Relaxed surfaces of ZrTiC (Imma)

Miller indices refer to the conventional cell with roughly a = 6.5 Å, b = 6.3 Å, c = 8.8 Å. A slab's termination, or an adsorbate's site, needn't be the most stable one. Unless it was free, the lattice is the bulk crystal's, which may come from another functional.

A (110) slab (12 C, 12 Ti and 12 Zr atoms), relaxed in PBEsol:
36
Lattice="6.3042 0 0 -0.1894 6.3013 0 0 0 26.5813" pbc="T T F"
C 1.555 4.591 7.611
C 4.73 4.613 7.601
Zr -0.025 3.054 7.71
Zr 3.127 6.185 7.679
Ti 3.15 3.216 7.849
Ti -0.007 5.961 7.786
Ti 1.667 4.632 9.784
Zr 1.571 1.446 9.909
C 3.133 3.085 9.928
Zr 4.71 4.714 9.91
C 3.042 6.225 9.888
Ti 4.578 1.532 10.001
Ti 3.124 2.935 12.026
C 4.717 1.535 12.148
Zr 2.946 6.228 12.134
C 1.567 1.533 12.157
Zr -0.002 3.139 12.187
Ti 0.007 0.134 12.298
Ti 4.854 1.548 14.284
Zr 1.554 1.629 14.395
C 6.206 3.149 14.425
Zr 4.553 4.668 14.448
C 6.113 6.298 14.433
Ti 1.257 4.748 14.555
Ti 6.115 6.158 16.581
Zr 3.176 0.084 16.671
Zr 6.119 3.151 16.672
C 1.406 4.761 16.653
C 4.547 4.764 16.694
Ti 2.996 3.342 16.797
Ti 1.537 4.782 18.732
Ti 4.375 1.709 18.796
Zr 1.47 1.604 18.872
Zr 4.505 4.848 18.903
C 3.075 0.102 18.981
C 2.959 3.229 18.971

A (001) slab (12 C, 12 Ti and 12 Zr atoms), relaxed in PBEsol with the first 12 atoms held:
36
Lattice="6.3193 0 0 0 6.4761 0 0 0 26.1461" pbc="T T F"
Zr 0.026 3.238 11.89
Zr 3.134 3.238 11.89
Zr 0.026 0 12.024
Zr 3.134 0 12.024
C 1.58 1.619 11.957
C 1.58 4.857 11.957
Ti 1.58 1.815 14.049
Ti 1.58 4.661 14.049
C 0 3.238 14.152
C 3.16 3.238 14.152
Ti 4.739 1.815 14.256
Ti 4.739 4.661 14.256
Zr 3.209 0 7.587
Zr 6.27 0 7.587
C 4.739 1.645 7.566
C 4.739 4.831 7.566
Zr 3.216 3.238 7.829
Zr 6.263 3.238 7.829
Ti 4.739 1.434 9.703
Ti 4.739 5.042 9.703
C 3.165 0 9.781
C 6.314 0 9.781
Ti 1.58 1.429 9.855
Ti 1.58 5.047 9.855
Zr 3.168 0 16.277
Zr 6.311 0 16.277
C 4.739 1.612 16.339
C 4.739 4.864 16.339
Zr 3.185 3.238 16.414
Zr 6.294 3.238 16.414
Ti 4.739 1.405 18.407
Ti 4.739 5.071 18.407
Ti 1.58 1.375 18.489
Ti 1.58 5.101 18.489
C 0.01 0 18.609
C 3.149 0 18.609

A (011) slab (12 C, 12 Ti and 12 Zr atoms), relaxed in PBEsol with the first 12 atoms held:
36
Lattice="6.3042 0 0 2.9779 5.5565 0 0 0 29.1232" pbc="T T F"
Zr 3.172 1.899 12.629
Ti 6.293 1.652 12.708
Zr 7.72 4.621 12.707
Ti 4.428 4.767 12.708
C 1.584 0.948 13.93
C 4.736 0.948 13.93
C 3.073 3.726 13.93
Ti 3.178 0.244 15.151
Ti 1.717 2.686 15.151
Zr 4.73 2.831 15.152
Zr 9.277 5.554 15.23
C 3.167 1.896 16.494
Zr 9.249 5.537 7.483
Zr 4.529 2.711 7.588
Ti 7.585 2.897 7.674
Ti 6.136 5.317 7.674
C 6.195 1.82 8.779
C 4.53 4.601 8.779
C 7.706 4.613 8.848
Ti 4.856 0.797 10.027
Zr 1.557 0.932 10.009
Ti 2.996 3.903 10.027
Zr 6.085 3.643 10.117
C 0 0 11.368
Zr 6.356 3.805 17.71
Zr 1.613 0.966 17.846
Ti 4.62 1.091 17.82
Ti 3.144 3.557 17.82
C 4.729 2.831 18.989
C 3.279 0.074 19.082
C 1.614 2.855 19.082
Ti 6.296 2.11 20.178
Ti 4.834 4.552 20.178
Zr 3.218 1.926 20.356
Zr 7.808 4.674 20.384
C 6.165 3.69 21.335

A (101) slab (8 C, 8 Ti and 8 Zr atoms), relaxed in PBEsol with the first 12 atoms held:
24
Lattice="6.3042 0 0 -3.1369 5.4683 0 0 0 24.1605" pbc="T T F"
C 0 0 10.106
C 3.152 0 10.106
C 1.584 2.734 10.106
Ti 1.595 0.902 11.189
Ti 3.034 3.72 11.312
Zr 4.716 0.89 11.449
Zr 0.021 3.669 11.449
C 1.678 4.505 12.712
Zr 1.778 2.652 13.975
Zr -2.969 5.341 13.975
Ti 0.323 5.29 14.111
Ti -1.405 2.64 14.234
C 1.429 0.998 7.691
Zr 3.089 1.807 8.706
Zr -1.583 4.624 8.706
Ti 0.127 1.752 8.917
Ti 1.602 4.549 9.052
C 4.904 0.81 15.318
C 0.184 3.545 15.318
C 3.351 3.536 15.336
Ti 1.769 4.452 16.361
Ti 0.068 1.786 16.45
Zr 3.394 1.74 16.669
Zr -1.374 4.393 16.669
